Relaxed structures: Fm-3m Na2O(110) on Ia-3 AgSbF6(110)

6 cells of Na2O(110) on 2 of AgSbF6(110), with [1-1-1] along [001]; the film is strained by +1.4% and +1.4% in the plane and −0.7% along its normal. The learned potential PET-MAD placed the film on the substrate, for up to three pairs of terminations. DFT then relaxed up to 6 Å on each side of the interface, with the rest of the substrate held and the rest of the film rigid, and the same atoms of each slab alone.

The interface (24 Ag, 144 F, 120 Na, 60 O and 24 Sb atoms), relaxed in r2SCAN+rVV10:
372
Lattice="5.5353 7.8281 0 -11.0706 7.8281 0 0 0 53.76" pbc="T T F"
F -8.235 5.85 7.437
F 0.068 5.85 7.437
F -2.769 2.807 7.81
F -5.537 10.635 7.81
F -6.1 7.981 8.216
F 2.203 7.981 8.216
F -2.181 5.532 8.913
F -4.948 13.36 8.913
F -0.118 3.686 9.044
F -2.886 11.514 9.044
F -1.092 1.082 9.124
F -3.859 8.91 9.124
Sb -0.299 5.569 9.245
Sb -3.066 13.397 9.245
Sb -5.694 9.495 9.281
Sb 2.609 9.495 9.281
Ag -4.464 6.223 9.473
Ag 3.839 6.223 9.473
F -7.523 9.976 9.511
F 0.78 9.976 9.511
F -8.717 7.453 9.553
F -0.414 7.453 9.553
F -6.737 5.628 9.691
F 1.566 5.628 9.691
Ag 1.137 1.671 9.792
Ag -1.631 9.499 9.792
F -2.42 3.04 10.497
F -5.188 10.868 10.497
F -5.807 8.304 10.795
F 2.496 8.304 10.795
F -0.65 5.326 11.111
F -2.899 7.194 11.06
F -3.418 13.154 11.111
F -5.667 15.022 11.06
F 1.642 3.366 11.404
F -1.126 11.194 11.404
F -4.444 4.896 11.62
F -7.212 12.724 11.62
F -0.569 1.706 12.224
F -3.337 9.534 12.224
F -9.278 8.326 12.461
F -0.975 8.326 12.461
F -7.175 10.257 12.572
F 1.128 10.257 12.572
Ag -1.694 3.871 12.706
Ag -4.461 11.7 12.706
Sb -5.553 3.933 12.835
Sb 2.75 3.933 12.835
Sb -2.773 7.825 12.848
Sb 5.53 7.825 12.848
Ag -6.902 7.89 12.924
Ag 1.401 7.89 12.924
F -6.66 5.456 13.071
F 1.643 5.456 13.071
F -4.574 7.327 13.197
F 3.729 7.327 13.197
F -2.227 6.107 13.442
F -4.995 13.935 13.442
F 1.643 2.943 14.027
F -1.125 10.771 14.027
F -4.411 4.458 14.273
F -7.178 12.286 14.273
F -2.227 2.294 14.435
F -4.995 10.122 14.435
F 0.138 0.622 14.631
F -2.63 8.45 14.631
F -8.165 7.113 14.793
F 0.138 7.113 14.793
F -0.54 4.487 15.04
F -3.308 12.315 15.04
F -7.338 9.721 15.624
F 0.965 9.721 15.624
F -5.397 7.922 15.87
F 2.906 7.922 15.87
F -6.5 5.316 15.982
F 1.803 5.316 15.982
Sb -2.768 1.957 16.228
Ag 1.384 1.957 16.228
Sb -8.303 5.871 16.228
Ag -4.152 5.871 16.228
Sb 0 5.871 16.228
Ag 4.152 5.871 16.228
Sb -5.535 9.785 16.228
Ag -1.384 9.785 16.228
F -1.803 6.427 16.474
F -4.57 14.255 16.474
F -2.906 3.82 16.586
F -5.673 11.649 16.586
F -0.965 2.021 16.832
F -3.733 9.85 16.832
F -7.763 7.255 17.416
F 0.54 7.255 17.416
F -0.138 4.629 17.663
F -2.905 12.457 17.663
F -8.441 11.12 17.825
F -0.138 11.12 17.825
F -6.076 9.448 18.02
F 2.227 9.448 18.02
F -3.892 7.284 18.183
F 4.411 7.284 18.183
F -9.946 8.799 18.429
F -1.643 8.799 18.429
F -6.076 5.635 19.013
F 2.227 5.635 19.013
F -3.733 4.405 19.26
F -6.5 12.233 19.26
F -1.643 6.314 19.371
F -4.411 14.142 19.371
Sb 0 0 19.617
Sb -5.535 3.914 19.617
Ag -1.384 3.914 19.617
Sb 2.768 3.914 19.617
Ag -6.919 7.828 19.617
Sb -2.768 7.828 19.617
Ag 1.384 7.828 19.617
Ag -4.152 11.742 19.617
F -1.125 1.514 19.864
F -3.892 9.343 19.864
F 0.965 3.423 19.975
F -1.803 11.251 19.975
F -7.763 10.021 20.222
F 0.54 10.021 20.222
F -3.892 6.858 20.806
F 4.411 6.858 20.806
F -9.946 8.372 21.052
F -1.643 8.372 21.052
F -7.763 6.208 21.215
F 0.54 6.208 21.215
F -5.397 4.536 21.41
F 2.906 4.536 21.41
F -2.63 3.199 21.572
F -5.397 11.027 21.572
F -6.075 8.401 21.819
F 2.227 8.401 21.819
F -1.813 5.84 22.422
F 0.022 4.012 22.6
F -4.572 13.662 22.552
F -3.68 9.233 22.66
Ag -9.511 10.01 22.656
F -2.584 11.86 22.686
F -1.005 1.405 22.884
Sb -8.274 5.894 23.031
Sb 0.004 5.878 22.977
Sb -5.464 9.769 22.997
Sb 2.711 9.805 23.017
Ag -4.089 5.522 23.095
Ag -1.379 9.815 23.092
F 0.912 10.398 23.133
Ag 4.208 6.61 23.234
F -0.13 7.736 23.318
F -7.252 10.295 23.341
F 1.849 5.913 23.374
F -8.427 7.748 23.405
F -6.438 5.959 23.578
F -2.358 3.403 24.201
F -4.835 11.01 24.3
F -3.014 7.197 24.439
F -5.57 8.495 24.41
F 2.518 8.636 24.486
F 1.626 3.572 24.677
F -0.478 5.518 24.78
F -6.889 12.569 24.783
F -3.12 13.352 24.858
F -2.755 9.649 25.421
F -5.528 15.001 25.353
F 0.001 10.739 25.589
F 2.17 6.043 25.78
F -0.734 7.989 25.852
Sb 2.8 4.271 25.979
F -4.939 5.377 26.009
Ag -6.761 7.142 25.997
Sb -2.604 7.899 26.145
F 0.22 1.807 26.154
Ag -1.104 3.833 26.33
F -7.529 10.4 26.276
F -2.454 6.132 26.81
F -8.916 7.865 26.828
F -4.42 7.968 26.783
Ag -4.313 11.204 26.823
F -3.386 3.27 27.115
Sb -10.841 7.96 27.074
Sb -5.25 3.883 27.181
Ag 1.131 7.56 27.237
F 3.822 7.936 27.178
F -1.647 11.993 27.202
F 1.373 4.088 27.263
F -7.276 12.756 27.466
F -5.09 13.951 27.736
F -2.313 8.631 27.897
F -0.01 9.983 28.072
F -6.635 7.044 28.32
Na -2.952 13.354 28.5
F -0.93 3.244 28.565
O -5.025 4.694 28.845
Na -5.601 9.142 28.789
Na 2.898 9.449 28.759
O 0.325 0.706 28.857
Na 3.708 6.548 29.022
Na -3.981 6.813 28.957
Na -1.958 10.497 29.04
O -4.056 11.265 28.952
Na 1.376 2.81 29.072
Na -2.773 4.274 29.145
Na 0.126 5.305 29.077
Na -8.4 8.141 29.062
Na -6.229 11.833 29.165
O 1.638 7.432 29.275
Na -0.649 8.028 29.338
O -7.539 10.089 29.474
O -1.871 6.205 29.59
Na -6.238 6.21 30.515
Na -0.654 2.295 30.799
O -8.486 6.692 30.907
O -4.804 8.036 30.939
Na 0.354 11.305 30.904
Na -5.175 15.196 30.897
O -2.914 2.815 30.995
O -1.185 9.479 31.022
Na -3.612 9.985 30.957
Na -4.323 12.649 30.951
O -6.646 13.337 30.972
O 0.785 4.15 31.082
Na 2.052 6.094 31.078
Na 1.252 8.784 31.07
Na -2.535 7.494 31.225
Na -7.02 8.742 31.177
Na -8.037 11.384 31.175
Na -1.465 4.817 31.263
O -0.159 0.88 32.84
Na -2.415 13.294 32.834
Na 1.181 2.809 32.933
Na -3.438 4.144 32.933
O -5.709 4.779 32.858
Na -4.43 6.706 32.864
Na 3.994 6.789 32.894
Na -8.955 8.042 32.908
Na 3.112 9.381 32.912
Na -1.593 10.714 32.889
O -3.899 11.334 32.887
Na -6.152 12.001 32.937
Na 0.311 5.491 33.01
O -2.026 6.122 33.045
O 1.669 7.436 32.953
Na -0.631 8.103 32.952
Na -5.237 9.379 32.988
O -7.542 10.018 33.023
Na -0.637 2.2 34.858
O -2.944 2.849 34.857
O 0.747 4.154 34.857
Na -1.557 4.802 34.858
Na -6.173 6.114 34.858
Na 2.133 6.106 34.858
O -8.479 6.763 34.857
Na -2.482 7.419 34.858
O -4.789 8.068 34.857
Na -7.093 8.716 34.858
Na 1.208 8.724 34.858
O -1.098 9.373 34.857
Na -3.402 10.021 34.858
Na -8.018 11.333 34.858
Na 0.288 11.325 34.858
Na -4.328 12.638 34.858
O -6.634 13.287 34.857
Na -5.247 15.239 34.858
O -0.176 0.892 36.773
Na 1.211 2.845 36.775
Na -3.405 4.157 36.775
O -5.711 4.806 36.773
Na 0.285 5.462 36.775
O -2.021 6.111 36.773
Na -4.325 6.759 36.775
Na 3.975 6.767 36.775
O 1.669 7.416 36.773
Na -8.94 8.071 36.775
Na -0.635 8.063 36.775
Na -5.25 9.376 36.775
Na 3.056 9.368 36.775
O -7.556 10.025 36.773
Na -1.56 10.681 36.775
O -3.866 11.329 36.773
Na -6.17 11.978 36.775
Na -2.48 13.282 36.775
Na -0.637 2.2 38.692
O -2.944 2.849 38.69
O 0.747 4.154 38.69
Na -1.557 4.802 38.692
Na -6.173 6.114 38.692
Na 2.133 6.106 38.692
O -8.479 6.763 38.69
Na -2.482 7.419 38.692
O -4.789 8.068 38.69
Na -7.093 8.716 38.692
Na 1.208 8.724 38.692
O -1.098 9.373 38.69
Na -3.402 10.021 38.692
Na -8.018 11.333 38.692
Na 0.288 11.325 38.692
Na -4.328 12.638 38.692
O -6.634 13.287 38.69
Na -5.247 15.239 38.692
O -0.176 0.892 40.607
Na 1.211 2.845 40.608
Na -3.405 4.157 40.608
O -5.711 4.806 40.607
Na 0.285 5.462 40.608
O -2.021 6.111 40.607
Na -4.325 6.759 40.608
Na 3.975 6.767 40.608
O 1.669 7.416 40.607
Na -8.94 8.071 40.608
Na -0.635 8.063 40.608
Na -5.25 9.376 40.608
Na 3.056 9.368 40.608
O -7.556 10.025 40.607
Na -1.56 10.681 40.608
O -3.866 11.329 40.607
Na -6.17 11.978 40.608
Na -2.48 13.282 40.608
Na -0.64 2.208 42.511
O -2.943 2.85 42.492
O 0.747 4.155 42.492
Na -1.556 4.801 42.512
Na -6.175 6.122 42.511
Na 2.134 6.106 42.512
O -8.479 6.764 42.492
Na -2.485 7.426 42.511
O -4.788 8.069 42.492
Na -7.091 8.715 42.512
Na 1.205 8.731 42.511
O -1.098 9.374 42.492
Na -3.401 10.02 42.512
Na -8.02 11.34 42.511
Na 0.289 11.324 42.512
Na -4.33 12.645 42.511
O -6.634 13.288 42.492
Na -5.246 15.238 42.512
Na 1.214 2.837 44.406
Na -3.406 4.16 44.407
Na 0.284 5.465 44.407
Na -4.321 6.751 44.406
Na 3.974 6.77 44.407
Na -8.942 8.075 44.407
Na -0.631 8.056 44.406
Na -5.251 9.379 44.407
Na 3.06 9.36 44.406
Na -1.561 10.684 44.407
Na -6.166 11.97 44.406
Na -2.476 13.274 44.406
O -0.175 0.893 44.492
O -5.71 4.807 44.492
O -2.02 6.111 44.492
O 1.67 7.416 44.492
O -7.555 10.025 44.492
O -3.865 11.33 44.492
O -2.94 2.849 46.208
O 0.75 4.153 46.208
O -8.475 6.763 46.208
O -4.785 8.067 46.208
O -1.095 9.372 46.208
O -6.63 13.286 46.208
Na -0.672 2.31 46.358
Na -1.522 4.699 46.362
Na 2.168 6.003 46.362
Na -6.208 6.224 46.358
Na -2.518 7.528 46.358
Na -7.057 8.613 46.362
Na 1.173 8.833 46.358
Na -3.367 9.917 46.362
Na 0.323 11.222 46.362
Na -8.053 11.442 46.358
Na -4.363 12.747 46.358
Na -5.212 15.136 46.362

The strained slab of Fm-3m Na2O(110) alone (120 Na and 60 O atoms), relaxed in r2SCAN+rVV10:
180
Lattice="5.5353 7.8281 0 -11.0706 7.8281 0 0 0 30.72" pbc="T T F"
Na 1.25 2.724 6.726
Na -3.44 4.25 6.724
Na 0.251 5.553 6.728
Na -4.285 6.639 6.722
Na 3.942 6.859 6.724
Na -0.595 7.943 6.718
Na -8.973 8.163 6.722
Na 3.095 9.248 6.725
Na -5.283 9.469 6.73
Na -1.594 10.774 6.721
Na -6.13 11.856 6.72
Na -2.441 13.162 6.73
O -0.171 0.878 6.875
O -5.707 4.793 6.875
O -2.017 6.097 6.875
O 1.673 7.401 6.874
O -7.552 10.01 6.876
O -3.862 11.315 6.876
O -2.94 2.836 8.59
O 0.75 4.14 8.591
O -8.476 6.749 8.592
O -4.784 8.054 8.592
O -1.094 9.359 8.589
O -6.63 13.273 8.591
Na -0.639 2.197 8.666
Na -1.554 4.779 8.667
Na -6.172 6.111 8.667
Na 2.139 6.085 8.667
Na -2.482 7.415 8.667
Na -7.089 8.693 8.668
Na 1.204 8.719 8.665
Na -3.394 9.998 8.668
Na -8.018 11.33 8.666
Na 0.293 11.302 8.667
Na -4.332 12.632 8.667
Na -5.242 15.217 8.667
O -0.173 0.879 10.594
Na 1.213 2.827 10.566
Na -3.406 4.15 10.567
O -5.709 4.793 10.594
Na 0.285 5.453 10.564
O -2.018 6.098 10.595
Na -4.322 6.743 10.566
Na 3.976 6.76 10.566
O 1.673 7.402 10.594
Na -0.631 8.047 10.567
Na -8.941 8.063 10.566
Na -5.25 9.368 10.564
Na 3.059 9.351 10.564
O -7.554 10.012 10.594
Na -1.56 10.674 10.566
O -3.864 11.316 10.595
Na -6.168 11.961 10.566
Na -2.477 13.266 10.565
Na -0.636 2.188 12.491
O -2.942 2.837 12.489
O 0.748 4.141 12.489
Na -1.556 4.789 12.491
Na -6.171 6.102 12.491
Na 2.134 6.094 12.491
O -8.478 6.751 12.489
Na -2.481 7.406 12.491
O -4.787 8.055 12.489
Na -7.091 8.703 12.491
Na 1.209 8.711 12.491
O -1.097 9.36 12.489
Na -3.401 10.008 12.491
Na -8.017 11.32 12.491
Na 0.289 11.313 12.491
Na -4.326 12.625 12.491
O -6.633 13.274 12.489
Na -5.246 15.227 12.491
O -0.175 0.88 14.406
Na 1.212 2.832 14.408
Na -3.404 4.145 14.408
O -5.71 4.794 14.406
Na 0.286 5.449 14.408
O -2.02 6.098 14.406
Na -4.324 6.746 14.408
Na 3.977 6.754 14.408
O 1.67 7.403 14.406
Na -8.939 8.059 14.408
Na -0.633 8.051 14.408
Na -5.249 9.363 14.408
Na 3.057 9.356 14.408
O -7.555 10.012 14.406
Na -1.559 10.668 14.408
O -3.865 11.317 14.406
Na -6.169 11.965 14.408
Na -2.478 13.27 14.408
Na -0.636 2.188 16.324
O -2.942 2.837 16.323
O 0.748 4.141 16.323
Na -1.556 4.789 16.324
Na -6.171 6.102 16.324
Na 2.134 6.094 16.324
O -8.478 6.751 16.323
Na -2.481 7.406 16.324
O -4.787 8.055 16.323
Na -7.091 8.703 16.324
Na 1.209 8.711 16.324
O -1.097 9.36 16.323
Na -3.401 10.008 16.324
Na -8.017 11.32 16.324
Na 0.289 11.313 16.324
Na -4.326 12.625 16.324
O -6.633 13.274 16.323
Na -5.246 15.227 16.324
O -0.175 0.88 18.239
Na 1.212 2.832 18.241
Na -3.404 4.145 18.241
O -5.71 4.794 18.239
Na 0.286 5.449 18.241
O -2.02 6.098 18.239
Na -4.324 6.746 18.241
Na 3.977 6.754 18.241
O 1.67 7.403 18.239
Na -8.939 8.059 18.241
Na -0.633 8.051 18.241
Na -5.249 9.363 18.241
Na 3.057 9.356 18.241
O -7.555 10.012 18.239
Na -1.559 10.668 18.241
O -3.865 11.317 18.239
Na -6.169 11.965 18.241
Na -2.478 13.27 18.241
Na -0.639 2.195 20.144
O -2.942 2.838 20.125
O 0.748 4.143 20.125
Na -1.555 4.788 20.144
Na -6.174 6.109 20.144
Na 2.135 6.093 20.144
O -8.477 6.752 20.125
Na -2.484 7.414 20.144
O -4.787 8.057 20.125
Na -7.09 8.703 20.144
Na 1.207 8.718 20.144
O -1.097 9.361 20.125
Na -3.4 10.007 20.144
Na -8.019 11.328 20.144
Na 0.29 11.312 20.144
Na -4.329 12.632 20.144
O -6.632 13.275 20.125
Na -5.245 15.226 20.144
Na 1.216 2.825 22.039
Na -3.405 4.148 22.039
Na 0.285 5.453 22.039
Na -4.32 6.739 22.039
Na 3.975 6.757 22.039
Na -0.63 8.043 22.039
Na -8.94 8.062 22.039
Na 3.061 9.348 22.039
Na -5.25 9.367 22.039
Na -1.56 10.671 22.039
Na -6.165 11.957 22.039
Na -2.475 13.262 22.039
O -0.174 0.88 22.125
O -5.709 4.794 22.125
O -2.019 6.099 22.125
O 1.671 7.404 22.125
O -7.554 10.013 22.125
O -3.864 11.318 22.125
O -2.939 2.836 23.84
O 0.751 4.141 23.84
O -8.474 6.75 23.84
O -4.784 8.055 23.84
O -1.094 9.36 23.84
O -6.629 13.274 23.84
Na -0.671 2.297 23.991
Na -1.521 4.686 23.995
Na 2.17 5.991 23.995
Na -6.207 6.211 23.991
Na -2.516 7.516 23.991
Na -7.056 8.6 23.995
Na 1.174 8.821 23.991
Na -3.366 9.905 23.995
Na 0.324 11.21 23.995
Na -8.052 11.43 23.991
Na -4.361 12.735 23.991
Na -5.211 15.124 23.995
